Relaxed surfaces of Ra2ZrS4 (Pnma)

Miller indices refer to the conventional cell with roughly a = 9.4 Å, b = 7.2 Å, c = 12.8 Å. A slab's termination, or an adsorbate's site, needn't be the most stable one. Unless it was free, the lattice is the bulk crystal's, which may come from another functional.

A (001) slab (8 Ra, 16 S and 4 Zr atoms), relaxed in r2SCAN:
28
Lattice="7.2215 0 0 0 9.42 0 0 0 27.2223" pbc="T T F"
Ra 1.805 4.308 8.22
S 0.098 1.598 8.479
S 3.513 1.598 8.479
S 1.805 7.451 8.957
S 5.416 5.069 9.137
Zr 5.416 2.668 9.403
Ra 5.416 8.294 9.462
Zr 1.805 6.804 11.245
Ra 1.805 1.208 11.318
S 1.805 4.411 11.48
S 5.416 1.865 11.673
S 3.69 7.858 12.257
S 7.143 7.858 12.257
Ra 5.416 4.955 12.727
Ra 5.416 0.245 14.495
S 3.69 3.148 14.965
S 7.143 3.148 14.965
S 5.416 6.575 15.549
S 1.805 9.121 15.743
Ra 1.805 5.918 15.904
Zr 1.805 2.094 15.977
Ra 5.416 3.584 17.76
Zr 5.416 7.378 17.819
S 5.416 0.359 18.085
S 1.805 2.741 18.265
S 0.098 6.308 18.743
S 3.513 6.308 18.743
Ra 1.805 9.018 19.002

A (210) slab (24 Ra, 48 S and 12 Zr atoms), relaxed in r2SCAN with the first 28 atoms held:
84
Lattice="13.1027 0 0 0 17.2434 0 0 0 29.0789" pbc="T T F"
S 5.279 6.146 13.058
S 1.272 14.768 13.058
S 1.978 3.982 13.229
S 4.573 12.604 13.229
S 5.462 1.684 13.29
S 1.089 10.305 13.29
Ra 8.927 1.612 13.401
Ra 10.727 10.233 13.401
Zr 7.513 5.669 13.789
Zr 12.141 14.291 13.789
S 8.53 7.808 13.972
S 11.124 16.43 13.972
Ra 12.202 5.194 14.518
Ra 7.452 13.816 14.518
Ra 0.9 0.855 14.561
Ra 5.651 9.476 14.561
S 1.978 6.862 15.107
S 4.573 15.484 15.107
Zr 5.59 0.379 15.29
Zr 0.961 9.001 15.29
Ra 4.176 4.437 15.678
Ra 2.375 13.059 15.678
S 7.641 4.365 15.788
S 12.013 12.987 15.788
S 11.124 2.067 15.85
S 8.53 10.688 15.85
S 11.831 8.524 16.021
S 7.823 17.146 16.021
S 10.081 7.117 8.446
S 9.573 15.739 8.446
S 5.617 0.255 9.195
S 0.934 8.877 9.195
S 1.089 4.468 9.58
S 5.462 13.09 9.58
Ra 10.901 4.409 9.726
Zr 11.77 8.297 9.712
Ra 8.753 13.031 9.726
Zr 7.884 16.918 9.712
S 8.932 1.778 10.15
S 10.722 10.399 10.15
Ra 5.812 3.077 10.574
Ra 0.74 11.699 10.574
Ra 7.94 8.116 10.766
Ra 11.714 16.737 10.766
S 1.793 0.597 11.097
S 4.759 9.219 11.097
Zr 1.063 2.879 11.34
Zr 5.488 11.5 11.34
Ra 2.176 7.06 11.614
Ra 4.375 15.681 11.614
S 8.442 4.704 11.804
S 11.852 7.121 11.837
S 11.212 13.326 11.804
S 7.802 15.742 11.837
S 11.901 2.548 12.16
S 7.753 11.17 12.16
S 1.202 3.501 16.919
S 5.349 12.122 16.919
S 5.3 7.55 17.242
S 1.251 16.171 17.242
S 4.661 1.344 17.275
S 1.891 9.966 17.275
Ra 8.728 7.611 17.465
Ra 10.926 16.232 17.465
Zr 12.04 3.17 17.739
Zr 7.614 11.792 17.739
S 11.31 5.452 17.982
S 8.344 14.073 17.982
Ra 1.389 6.555 18.313
Ra 5.163 15.176 18.313
Ra 7.291 2.972 18.505
Ra 12.363 11.593 18.505
S 4.171 4.271 18.929
S 2.381 12.893 18.929
Ra 2.202 1.64 19.352
Zr 5.218 6.374 19.367
Ra 4.349 10.261 19.352
Zr 1.333 14.995 19.367
S 12.013 1.58 19.499
S 7.641 10.202 19.499
S 7.486 5.793 19.884
S 12.168 14.415 19.884
S 3.53 7.553 20.632
S 3.022 16.175 20.632

A (011) slab (16 Ra, 32 S and 8 Zr atoms), relaxed in r2SCAN with the first 28 atoms held:
56
Lattice="9.42 0 0 0 14.9609 0 0 0 27.7" pbc="T T F"
S 7.799 3.434 11.718
S 9.106 7.398 11.743
S 6.331 10.914 11.718
S 5.024 14.878 11.743
Zr 2.636 0.029 11.805
Ra 8.217 0.083 11.834
Zr 2.074 7.51 11.805
Ra 5.913 7.563 11.834
S 1.763 1.985 12.883
S 2.947 9.466 12.883
S 3.089 5.706 12.97
S 1.621 13.187 12.97
Ra 4.892 2.952 13.415
Ra 9.238 10.432 13.415
Ra 0.182 4.529 14.284
Ra 4.528 12.009 14.284
S 7.799 1.774 14.73
S 6.331 9.255 14.73
S 6.473 5.495 14.817
S 7.657 12.976 14.817
Ra 3.507 7.398 15.866
Zr 7.346 7.451 15.895
Ra 1.203 14.878 15.866
Zr 6.784 14.932 15.895
S 4.396 0.083 15.957
S 3.089 4.047 15.982
S 0.314 7.563 15.957
S 1.621 11.527 15.982
S 8.558 4.827 8.199
S 5.572 12.307 8.199
Ra 4.802 0.33 8.391
Ra 9.328 7.81 8.391
S 7.735 1.194 8.845
S 6.395 8.674 8.845
Zr 7.061 3.396 9.439
Zr 7.069 10.876 9.439
S 4.635 3.434 9.489
S 0.075 10.914 9.489
S 1.826 0.151 9.586
S 2.884 7.631 9.586
Ra 1.479 3.507 9.961
Ra 3.231 10.988 9.961
Ra 6.189 3.973 17.739
Ra 7.941 11.454 17.739
S 6.536 7.329 18.114
S 7.594 14.81 18.114
S 9.345 4.047 18.211
S 4.785 11.527 18.211
Zr 2.351 4.085 18.261
Zr 2.359 11.565 18.261
S 3.025 6.287 18.855
S 1.685 13.767 18.855
Ra 0.092 7.151 19.309
Ra 4.618 14.631 19.309
S 3.848 2.654 19.501
S 0.862 10.134 19.501
